Relaxed crystal structures

Hg2CdTe3 (Cc), relaxed in r2SCAN:
{"group": "Cc", "cell": {"a": 8.042, "b": 13.932, "c": 8.046, "beta": 109.47}, "sites": [["Hg", "4a", 0, 0.0832, 0], ["Hg", "4a", 0.0007, 0.2501, 0.5004], ["Cd", "4a", 0, 0.4167, 0.9995], ["Te", "4a", 0.3747, 0.4165, 0.1248], ["Te", "4a", 0.3756, 0.0829, 0.1255], ["Te", "4a", 0.3759, 0.2497, 0.6251]]}

Y3GaTe2 (Immm), relaxed in r2SCAN:
{"group": "Immm", "cell": {"a": 4.236, "b": 6.084, "c": 13.234}, "sites": [["Y", "2a", 0, 0, 0], ["Y", "4i", 0, 0, 0.3502], ["Ga", "2d", 0.5, 0, 0.5], ["Te", "4j", 0.5, 0, 0.1734]]}

Y3GaTe2 (C2/m), relaxed in r2SCAN:
{"group": "C2/m", "cell": {"a": 7.454, "b": 12.908, "c": 7.559, "beta": 109.2}, "sites": [["Ga", "4g", 0, 0.1679, 0], ["Te", "2b", 0, 0.5, 0], ["Te", "2c", 0, 0, 0.5], ["Te", "4h", 0, 0.6598, 0.5], ["Y", "4i", 0.2224, 0, 0.2236], ["Y", "8j", 0.2522, 0.3241, 0.228]]}
